Relaxed structures: amorphous La78Ta14Zr8 oxide

A learned potential made each cell by melting and quenching, and DFT then relaxed it at 0 K.

A cell of the glass, with its volume free (La29O62Ta5Zr3), relaxed in r2SCAN+rVV10:
99
Lattice="11.637 0 0 0 11.637 0 0 0 11.637" pbc="T T T"
O 10.731 8.412 0.043
O 0.452 5.675 0.062
Ta 0.761 7.503 0.144
O 4.147 3.041 0.19
O 4.196 0.314 0.371
O 6.756 5.583 0.893
La 8.498 7.288 0.926
La 4.787 6.906 1.182
O 2.382 7.818 1.178
O 6.541 8.534 1.254
La 2.931 10.225 1.259
O 9.724 5.147 1.447
La 5.597 1.891 1.607
O 6.573 11.419 1.681
O 11.27 0.199 2.106
La 8.776 0.558 2.079
O 1.266 2.352 2.175
O 0.04 7.404 2.407
O 7.58 2.592 2.631
O 4.38 5.093 2.776
O 8.785 9.984 3.061
La 6.766 4.76 3.237
La 11.036 9.529 3.228
O 8.235 6.688 3.267
La 6.393 9.725 3.28
O 1.77 9.833 3.31
O 4.407 8.221 3.448
Ta 0.1 1.537 3.455
O 4.275 1.609 3.49
La 2.166 7.36 3.502
O 10.625 3.056 3.587
La 2.867 3.536 3.626
La 10.686 5.436 3.577
O 1.337 5.286 4.279
O 10.17 0.634 4.437
O 7.262 0.293 4.595
O 1.319 1.297 4.879
Zr 5.523 1.203 4.981
O 6.428 3.093 5.13
O 10.03 7.921 5.119
La 8.801 2.44 5.241
O 9.027 4.935 5.246
O 4.787 10.799 5.203
O 6.277 6.041 5.277
Zr 8.211 6.913 5.302
O 7.135 8.726 5.401
La 2.381 10.486 5.508
O 11.359 10.174 5.659
La 8.829 10.431 5.674
La 4.902 7.893 5.84
O 1.608 8.034 5.797
O 3.362 3.753 5.915
La 1.895 5.557 6.687
O 10.563 2.879 6.845
Zr 11.349 8.341 6.765
O 5.034 1.447 6.882
O 8.818 0.61 7.045
La 11.279 0.704 7.05
La 5.754 4.321 6.985
O 11.371 6.367 7.204
O 4.116 6.255 7.265
O 1.914 0.101 7.423
O 8.115 6.366 7.355
La 2.862 2.232 7.601
O 3.66 9.352 7.552
La 5.61 10.879 7.634
La 9.781 4.757 7.834
O 9.189 8.734 7.851
O 6.163 8.545 8.063
O 7.586 3.544 8.341
O 0.16 9.504 8.343
O 1.792 4.174 8.48
Ta 7.67 7.689 8.705
O 4.51 3.081 9.16
O 7.364 10.983 9.225
O 10.831 0.524 9.334
La 4.188 7.403 9.344
La 2.202 10.254 9.252
O 4.332 11.634 9.327
La 8.394 1.413 9.397
O 6.475 6.333 9.447
La 9.99 9.915 9.917
O 2.306 1.689 10.178
O 9.548 5.751 10.169
O 1.667 7.749 10.162
O 8.065 8.461 10.422
Ta 4.258 1.577 10.464
La 6.367 4.286 10.561
La 2.237 4.195 10.7
O 6.249 1.642 10.785
O 11.512 3.27 10.915
O 4.085 5.726 10.893
O 8.715 3.266 11.123
O 4.313 9.077 11.057
La 6.283 10.374 11.205
La 0.149 1 11.441
Ta 10.123 4.466 11.39
O 1.264 10.519 11.449
O 9.286 0.035 11.511

A cell of the glass, with its volume free (La29O62Ta5Zr3), relaxed in r2SCAN+rVV10:
99
Lattice="11.5534 0 0 0 11.5534 0 0 0 11.5534" pbc="T T T"
O 5.245 3.467 0.193
La 2.259 11.401 0.319
O 2.3 2.322 0.37
La 3.124 4.717 0.351
La 10.959 5.895 0.4
O 4.183 10.346 0.736
O 9.742 3.904 0.782
O 8.758 6.953 1.039
La 6.903 5.198 1.121
La 3.867 8.127 1.237
La 6.501 10.29 1.332
La 10.243 10.551 1.406
O 4.777 5.965 1.548
O 1.019 4.341 1.721
O 1.236 9.63 1.715
O 0.041 1.52 1.972
La 5.276 2.045 2.036
O 8.709 0.369 2.201
Ta 1.708 2.618 2.336
O 7.055 3.366 2.533
O 11.423 7.036 2.533
O 2.652 0.916 2.762
La 9.369 2.752 2.782
O 3.459 3.521 2.802
O 2.578 7.264 3.048
O 5.86 0.166 3.226
La 9.196 7.372 3.214
Ta 1.106 8.464 3.245
O 5.081 8.867 3.228
O 7.755 9.23 3.266
O 6.895 6.489 3.629
O 10.848 9.52 3.691
O 9.613 4.843 3.849
La 4.474 5.566 3.89
La 0.649 0.194 4.218
O 1.051 2.92 4.155
La 0.435 5.344 4.396
O 2.109 9.705 4.419
La 7.947 11.477 4.414
Ta 6.362 8.221 4.498
O 10.167 1.161 4.735
La 4.174 10.94 4.782
O 0.744 7.603 5.025
O 2.661 5.393 5.277
O 5.268 3.823 5.463
La 3.005 2.989 5.63
O 5.035 7.272 5.562
O 6.27 9.855 5.614
O 2.292 0.772 5.664
O 7.838 2.285 5.67
La 8.304 5.195 5.748
O 7.977 7.819 5.702
O 5.095 1.247 6.079
O 10.26 6.312 6.064
La 10.613 8.833 6.162
La 2.734 7.891 6.313
O 8.86 10.555 6.287
Ta 6.282 2.586 6.615
La 10.044 1.425 7.032
O 3.615 9.961 7.07
O 0.054 10.852 7.124
O 1.15 4.319 7.258
Zr 7.532 9.335 7.288
O 6.691 4.406 7.505
O 9.537 3.895 7.595
La 2.199 0.056 7.881
O 3.138 2.385 7.938
O 0.786 7.823 7.851
La 10.886 5.864 8.229
O 9.21 8.557 8.26
O 6.405 7.947 8.401
O 6.697 1.944 8.46
La 5.186 5.983 8.493
O 9.412 0.135 8.741
O 3.466 7.552 8.713
O 6.757 10.602 8.718
Ta 1.75 3.514 8.79
O 0.653 1.935 8.941
La 10.84 10.038 9.387
La 8.11 3.913 9.466
O 3.395 4.352 9.55
La 4.745 9.639 9.458
O 3.631 0.218 9.81
Zr 1.679 7.839 9.761
La 4.782 2.106 9.91
O 9.395 5.757 9.937
O 1.877 9.763 9.923
Zr 7.845 0.283 10.033
O 0.653 4.464 10.116
O 6.606 5.644 10.257
La 8.002 7.718 10.331
O 11.271 7.779 10.408
O 8.842 1.975 10.538
La 11.07 2.287 11.141
O 8.614 10.223 11.138
O 11.386 11.462 11.208
O 6.266 0.634 11.326
O 5.953 8.517 11.34
O 2.326 6.885 11.418

A cell of the glass, with its volume free (La29O62Ta5Zr3), relaxed in r2SCAN+rVV10:
99
Lattice="11.7334 0 0 0 11.7334 0 0 0 11.7334" pbc="T T T"
O 4.227 5.786 0.028
O 9.006 7.525 0.119
O 6.051 0.145 0.288
La 2.819 3.546 0.616
La 9.421 3.83 0.717
O 4.049 8.78 0.774
La 10.706 9.351 1.085
O 6.326 7.478 1.245
O 8.593 10.51 1.194
O 8.264 1.911 1.273
O 1.388 9.841 1.318
O 11.529 2.398 1.463
Ta 4.51 6.907 1.537
La 6.224 9.915 1.62
La 1.266 0.401 1.942
O 2.528 7.115 2.05
La 5.96 2.002 2.073
O 8.018 4.729 2.43
O 10.796 4.937 2.521
O 3.74 2.385 2.578
O 1.678 4.348 2.633
La 8.286 7.053 2.608
Zr 2.767 9.154 2.706
La 9.216 0.499 2.924
O 11.107 10.976 2.904
O 3.176 11.137 2.944
O 4.873 5.714 2.973
O 10.557 8.001 3.047
Ta 0.029 3.355 3.106
O 6.832 0.038 3.23
O 4.627 8.509 3.262
La 0.727 6.517 3.492
O 7.371 9.075 3.578
O 1.126 1.907 3.92
O 10.117 2.577 4.003
La 3.563 4.061 4.215
O 1.631 8.757 4.315
O 6.185 3.035 4.555
La 8.18 4.139 4.606
O 7.542 6.375 4.908
La 11.143 9.529 4.949
Zr 7.021 10.568 4.911
La 3.097 0.466 4.969
O 0.312 4.291 4.997
La 5.306 7.241 5.005
O 9.019 11.266 5.162
O 3.05 6.134 5.266
O 5.161 11.334 5.453
O 11.496 7.091 5.711
O 0.8 11.491 5.678
La 11.39 1.83 6.033
O 3.618 2.587 6.056
O 6.7 8.929 6.19
Zr 11.387 5.28 6.583
La 5.912 1.999 6.695
O 9.387 5.156 6.744
La 2.198 7.66 6.866
O 9.131 1.669 6.959
La 8.412 7.426 6.966
O 9.52 9.534 6.958
O 3.005 10.595 6.998
O 7.098 11.594 6.995
O 4.492 7.881 7.319
Ta 9.008 11.456 7.271
O 0.536 9.334 7.409
La 5.21 10.109 7.638
Ta 1.301 11.129 7.571
O 11.439 3.449 7.706
O 1.547 1.327 7.881
O 1.177 5.719 7.851
O 10.943 11.718 7.852
O 7.022 3.464 8.015
La 2.586 3.543 8.082
La 9.229 3.504 8.603
O 4.667 1.976 8.838
O 4.23 5.058 8.801
O 9.936 7.247 8.935
O 8.616 10.923 9.071
O 7.28 7.014 9.163
La 10.73 9.548 9.258
O 2.5 7.55 9.471
O 1.264 10.923 9.506
La 4.747 7.17 9.576
O 4.461 10.005 9.811
La 5.789 3.904 9.943
La 0.699 6.084 10.104
La 0.252 1.389 10.173
O 1.597 3.775 10.317
Ta 8.779 6.505 10.329
O 9.751 2.208 10.464
O 10.277 5.203 10.499
La 4.273 0.579 10.627
O 7.827 4.847 10.768
O 0.151 8.269 10.929
La 2.31 9.341 10.927
La 8.471 0.299 11.182
O 10.767 11.252 11.172
O 2.19 1.171 11.639
O 4.877 2.709 11.715

A cell of the glass, with its volume free (La29O62Ta5Zr3), relaxed in r2SCAN+rVV10:
99
Lattice="11.7931 0 0 0 11.7931 0 0 0 11.7931" pbc="T T T"
O 2.134 4.174 0.092
O 4.471 6.998 0.075
O 1.014 9.84 0.067
O 4.939 0.784 0.345
O 8.447 2.926 0.539
O 11.075 7.477 0.591
O 4.654 9.901 0.651
O 11.14 3.674 0.906
O 7.54 7.126 1.012
O 1.861 0.794 1.082
O 5.48 3.752 1.149
La 11.111 11.61 1.594
La 6.958 1.201 1.736
La 1.535 3.01 2.047
La 5.423 7.491 2.047
La 3.599 11.377 2.187
O 9.217 0.893 2.33
La 9.599 7.697 2.582
La 9.498 3.397 2.789
O 4.624 1.562 3.036
O 0.166 1.304 3.233
Zr 5.213 3.676 3.182
O 7.208 3.105 3.256
O 10.444 10.09 3.28
O 3.137 4.043 3.427
O 6.976 11.209 3.51
O 5.435 5.709 3.655
O 4.78 9.163 3.737
O 0.067 3.79 3.829
O 7.48 7.892 3.757
O 9.384 5.578 3.89
O 11.445 7.528 3.904
O 2.621 11.013 4.32
La 0.588 9.501 4.468
Zr 6.638 9.493 4.517
La 9.154 11.756 4.497
O 9.787 2.193 4.881
Ta 0.002 2.157 4.966
La 11.435 5.645 5.225
La 7.379 5.762 5.232
La 3.795 1.445 5.278
O 5.055 3.413 5.312
La 3.5 5.476 5.359
O 2.212 7.678 5.486
O 11.548 0.285 5.66
O 1.74 2.301 5.744
O 8.21 10.073 5.786
La 3.554 9.536 6
O 5.772 9.189 6.393
O 11.332 3.436 6.512
O 0.118 9.433 6.724
O 5.355 5.737 6.766
O 7.244 1.509 6.921
O 4.533 11.581 6.909
O 7.972 7.185 7
O 1.827 5.265 7.051
O 8.142 4.319 7.169
O 10.851 6.688 7.222
La 9.402 2.31 7.341
La 9.56 8.846 7.382
La 6.849 11.181 7.529
O 3.808 2.213 7.619
La 5.944 3.424 7.626
Zr 11.771 11.386 7.58
O 9.674 11.598 7.639
La 1.299 7.431 7.769
O 2.082 11.426 7.888
La 1.331 3.182 8.07
La 5.85 7.508 8.183
O 3.471 8.193 8.307
Ta 3.688 0.495 8.549
O 11.775 1.299 8.622
La 9.269 5.742 8.703
O 8.13 9.808 8.954
O 5.512 0.474 9.361
O 11.463 10.329 9.498
O 2.673 1.746 9.749
O 8.964 2.22 9.696
O 11.352 3.927 9.804
O 7.328 6.641 9.804
O 10.053 7.918 9.786
O 5.627 3.971 9.933
O 5.662 9.354 10.024
La 9.33 11.652 10.055
O 1.034 7.552 10.227
O 3.455 11.017 10.165
La 1.22 0.21 10.665
La 3.307 8.527 10.736
O 9.345 4.948 10.973
La 7.903 8.592 10.976
Ta 11.381 8.797 10.995
Ta 5.406 11.037 11.011
Ta 9.971 3.063 11.122
La 4.09 2.991 11.26
O 10.794 1.215 11.436
La 0.314 5.479 11.413
O 7.254 11.196 11.485
La 7.022 5.03 11.564
O 9.948 9.931 11.786

A cell of the glass, with its volume free (La28O63Ta6Zr3), relaxed in r2SCAN+rVV10:
100
Lattice="11.6827 0 0 0 11.6827 0 0 0 11.6827" pbc="T T T"
La 9.317 4.248 0.318
O 1.307 5.341 0.257
O 7.957 7.798 0.404
La 6.417 9.81 0.375
O 1.464 7.874 0.49
La 9.443 0.388 0.585
O 5.146 7.803 0.776
O 3.846 1.8 0.968
O 10.829 6.347 1.148
Zr 5.913 2.143 1.342
O 11.098 10.569 1.331
O 7.934 2.18 1.403
La 2.72 3.792 1.436
La 9.829 8.586 1.519
O 5.824 0.1 1.834
O 5.131 4.139 1.841
O 8.252 10.34 1.772
O 2.151 10.863 1.837
Ta 1.091 6.55 1.918
La 6.654 6.533 1.916
O 2.954 6.291 2.167
O 9.848 3.965 2.487
O 1.633 2.064 2.724
La 3.691 0.368 2.885
La 0.211 0.122 3.075
O 0.901 5.001 3.18
O 0.174 7.708 3.184
O 8.634 7.292 3.295
O 7.128 4.747 3.447
O 9.568 0.597 3.507
O 5.83 2.198 3.538
La 7.293 11.248 3.698
La 8.437 2.731 3.776
O 6.637 8.922 3.805
O 3.375 3.718 3.931
Ta 5.346 4.177 3.895
La 10.354 5.555 3.993
O 4.916 5.989 4.495
Ta 1.657 2.661 4.602
O 5.026 11.185 4.809
O 11.633 1.964 4.872
La 2.493 5.946 4.903
Ta 8.087 8.18 4.975
O 2.725 1.222 5.179
O 8.922 9.855 5.235
O 0.308 10.925 5.196
La 4.708 8.962 5.288
O 2.481 8.301 5.353
La 11.654 8.654 5.391
O 9.404 4.098 5.547
O 5.814 3.71 5.732
O 9.572 7.195 5.7
O 7.778 1.357 5.828
La 10.061 0.476 6.01
O 1.551 3.97 5.952
O 6.7 7.769 6.214
La 5.106 1.517 6.342
O 0.504 6.579 6.326
La 5.735 5.684 7.02
O 3.374 5.829 7.192
La 1.924 11.45 7.153
La 8.454 3.202 7.402
O 3.829 9.552 7.43
La 10.298 6.033 7.719
O 0.474 9.438 7.651
O 0.007 0.703 7.807
O 3.243 2.102 7.886
La 2.164 7.783 7.874
O 7.942 5.396 8.045
O 5.294 11.642 8.159
O 10.863 3.419 8.311
La 1.89 4.024 8.251
O 9.22 1.001 8.397
O 6.246 3.071 8.469
O 9.324 8.04 8.497
La 10.217 10.018 9.061
O 0.994 6.209 9.221
Ta 4.458 10.05 9.227
La 7.058 0.698 9.449
Ta 11.099 1.78 9.38
O 5.437 6.031 9.406
O 2.657 11.161 9.444
O 6.007 9.031 9.594
La 7.644 7.109 9.819
O 1.148 2.346 9.951
O 3.228 8.659 9.975
Zr 5.781 4.161 10.145
La 3.556 1.499 10.194
O 9.943 5.812 10.231
O 11.213 0.041 10.453
O 3.815 4.093 10.626
O 8.259 10.859 10.662
O 5 11.218 10.721
O 9.84 2.349 10.779
O 11.058 8.657 10.803
Zr 11.607 6.683 10.865
O 6.014 2.21 10.974
La 3.59 6.768 11.269
O 7.121 5.023 11.44
La 1.296 10.161 11.494

A cell of the glass, with its volume free (La29O62Ta5Zr3), relaxed in r2SCAN+rVV10:
99
Lattice="11.7105 0 0 0 11.7105 0 0 0 11.7105" pbc="T T T"
La 7.266 10.102 0.016
O 9.638 1.636 0.089
O 5.318 11.584 0.152
La 2.233 2.129 0.335
La 4.522 7.447 0.289
O 0.104 8.201 0.359
O 2.912 9.311 0.377
La 7.736 5.647 0.509
La 1.22 6.262 0.54
O 4.222 3.26 0.826
La 10.682 3.647 1.034
La 6.206 1.89 1.277
O 0.068 10.689 1.326
O 0.219 1.771 1.545
Zr 10.283 0.398 1.617
O 9.1 10.297 1.558
O 5.681 5.91 1.691
O 6.104 8.963 1.715
La 4.037 10.637 2.046
O 10.958 5.969 2.058
O 8.618 4.377 2.277
O 3.016 6.829 2.315
O 8.275 1.117 2.358
La 10.744 8.672 2.431
O 8.603 7.173 2.566
O 3.055 0.971 2.688
O 1.697 3.897 2.93
La 3.942 4.524 2.88
O 5.748 0.031 3.063
O 5.952 3.069 3.201
Ta 9.588 5.666 3.485
La 6.388 7.271 3.506
O 10.682 0.673 3.596
O 1.167 8.653 3.628
La 7.742 10.65 3.551
La 1.173 1.826 3.758
O 4.178 8.935 3.838
Ta 2.698 7.764 4.005
La 8.342 2.546 4.122
O 10.439 3.979 4.054
La 4.84 1.549 4.543
O 9.771 9.585 4.472
O 8.114 5.737 4.847
O 2.691 5.924 4.775
O 10.73 6.647 4.756
O 6.918 8.906 5.121
O 8.25 0.429 5.239
La 0.633 4.865 5.243
O 5.179 5.967 5.232
O 2.961 2.613 5.454
La 10.51 11.452 5.745
O 6.645 2.672 5.936
O 11.546 2.301 5.999
La 9.022 8.029 6.013
O 2.937 8.086 6.018
La 4.901 9.559 6.242
O 5.221 0.111 6.312
Ta 3.817 6.191 6.611
La 6.9 4.732 6.733
O 0.439 10.437 7.081
O 2.042 5.912 7.287
O 9.02 10.214 7.313
La 7.295 0.327 7.413
O 11.298 4.758 7.398
Ta 10.624 2.899 7.536
O 4.538 4.71 7.64
O 9.625 1.265 7.725
La 4.153 2.144 7.656
O 4.813 7.426 7.724
O 7.779 6.799 7.799
La 1.029 8.253 7.934
O 8.929 3.864 8.029
O 10.355 8.166 8.1
O 6.228 9.755 8.118
O 3.174 0.162 8.235
La 0.975 0.2 8.735
O 6.238 2.092 8.871
O 0.039 2.542 8.973
Zr 6.454 7.874 8.973
La 9.872 6.025 9.068
Ta 9.49 9.786 9.105
La 1.519 4.577 9.221
O 2.005 9.485 9.503
O 3.114 2.838 9.69
O 0.358 6.472 9.735
O 8.389 11.221 9.772
O 11.12 10.292 9.934
La 8.416 2.423 10.019
O 8.392 8.49 10.04
La 4.029 10.689 10.01
La 4.906 4.222 10.424
O 6.225 6.321 10.382
O 5.561 8.934 10.546
O 9.436 4.645 10.901
O 3.19 5.824 10.899
O 1.949 0.057 10.953
O 6.926 3.525 11.44
Zr 1.024 9.867 11.446
O 0.89 4.063 11.518
